Relaxed structures: Mo3Si on GaAs(110)

The contact is strained to fit the semiconductor's face, in one or more orientations, and the learned potential PET-MAD chose the terminations. DFT then relaxed each cell, with the semiconductor's middle held.

A periodic cell with two interfaces (As41Ga39Mo49Si16), relaxed in r2SCAN:
145
Lattice="4.0097 5.6706 0 -8.0194 5.6706 0 2.1382 -1.5117 40.7782" pbc="T T T"
Ga -2.005 2.835 0
Ga 2.005 2.835 0
As -4.01 4.253 0
As 0 4.253 0
Ga -2.005 8.506 0
As -4.01 9.924 0
Ga 0 0 2.005
As -2.005 1.418 2.005
Ga -4.01 5.671 2.005
Ga 0 5.671 2.005
As -6.015 7.088 2.005
As -2.005 7.088 2.005
Ga -2.005 2.835 4.01
Ga 2.005 2.835 4.01
As -4.01 4.253 4.01
As 0 4.253 4.01
Ga -2.005 8.506 4.01
As -4.01 9.924 4.01
Ga 0 0 6.015
As -2.005 1.418 6.015
Ga -4.01 5.671 6.015
Ga 0 5.671 6.015
As -6.015 7.088 6.015
As -2.005 7.088 6.015
Ga -2.011 2.836 8.034
Ga 2.018 2.812 8.003
As -4.034 4.222 7.994
As 0.01 4.211 7.97
Ga -2.048 8.509 8.038
As -4.03 9.934 8.035
Ga 0.009 5.794 9.785
Ga -4.009 5.635 9.978
Ga 3.991 5.675 10.049
As -6.023 7.082 10.001
As -2 1.475 10.072
As -2.033 7.086 10.06
Ga 1.851 3.089 11.816
As -4.04 4.238 12.079
As -0.071 4.989 12.108
As 3.834 4.405 12.182
Ga -2.164 2.007 12.557
Ga -1.937 7.234 12.584
As 1.521 1.109 13.484
Mo -2.048 4.589 13.693
Mo 0.024 3.068 13.766
Mo -4.109 6.145 13.819
Mo 3.309 5.88 14.275
Mo 0.496 6.122 14.301
Mo -0.533 8.707 14.305
Mo -3.307 8.829 14.306
Si -2.016 2.431 15.285
Si 2.01 3.861 15.296
Si -1.944 6.662 15.311
Si -5.949 5.185 15.387
Mo 0.494 1.672 16.09
Mo -3.509 4.511 16.14
Mo -0.449 4.578 16.111
Mo -4.422 7.473 16.11
Mo 4.035 4.557 16.971
Mo 2.024 5.972 16.984
Mo 0.029 7.396 17.011
Mo -1.974 8.795 17.007
Mo -1.481 3.14 17.842
Mo 1.527 3.121 17.834
Mo -5.485 5.995 17.854
Mo -2.485 5.978 17.857
Si 0.023 1.007 18.694
Si -3.99 3.854 18.731
Si 0.018 5.257 18.7
Si -3.989 8.104 18.714
Mo 2.522 4.548 19.555
Mo -1.485 7.39 19.575
Mo 1.534 7.4 19.565
Mo -2.477 10.233 19.555
Mo 2.028 1.719 20.428
Mo 0.019 3.14 20.425
Mo -1.984 4.555 20.43
Mo -3.99 5.971 20.443
Mo 0.519 5.961 21.292
Mo 3.543 5.982 21.284
Mo -3.494 8.805 21.303
Mo -0.479 8.82 21.33
Si -1.983 2.437 22.142
Si 2.022 3.836 22.151
Si -5.988 5.271 22.152
Si -2.002 6.671 22.154
Mo 0.528 1.725 23.003
Mo -0.492 4.558 23.012
Mo -4.488 7.387 23.015
Mo -3.502 4.567 23.05
Mo 4.041 4.58 23.832
Mo 2.039 5.968 23.832
Mo 0.015 7.359 23.845
Mo -1.983 8.803 23.887
Mo -1.516 3.094 24.72
Mo 1.56 3.188 24.746
Mo -5.545 5.923 24.769
Mo -2.461 6.03 24.799
Si 0.072 5.232 25.541
Si -4.023 8.168 25.517
Si 0.027 1.01 25.553
Si -3.961 3.703 25.558
Mo 2.554 4.65 26.548
Mo 1.478 7.25 26.514
Mo -2.623 10.062 26.514
Mo -1.238 7.357 26.596
As -4.298 5.746 27.017
Mo 0.133 3.088 27.128
Mo -1.896 4.588 27.111
Ga -0.034 0.634 28.284
Ga 0.243 5.743 28.253
As 2.162 3.145 28.631
As -1.982 8.697 28.632
As -1.876 2.652 28.775
Ga -3.935 7.295 28.977
As 0.119 -0.056 30.719
As 0.13 5.539 30.734
Ga -1.868 4.138 30.816
Ga -5.888 4.212 30.776
As -3.864 5.603 30.77
Ga 2.143 4.182 30.861
Ga 0.135 1.323 32.742
Ga 0.116 6.989 32.737
As -1.868 8.424 32.75
As -1.888 2.714 32.79
As 2.152 2.711 32.791
Ga -3.858 6.99 32.781
As 0.133 -0.094 34.764
Ga -5.881 4.159 34.764
Ga -1.872 4.159 34.764
Ga 2.138 4.159 34.764
As -3.876 5.576 34.764
As 0.133 5.576 34.764
Ga 0.133 1.324 36.769
As -1.872 2.741 36.769
As 2.138 2.741 36.769
Ga -3.876 6.994 36.769
Ga 0.133 6.994 36.769
As -1.872 8.412 36.769
As 0.133 -0.094 38.773
Ga -5.881 4.159 38.773
Ga -1.872 4.159 38.773
Ga 2.138 4.159 38.773
As -3.876 5.576 38.773
As 0.133 5.576 38.773
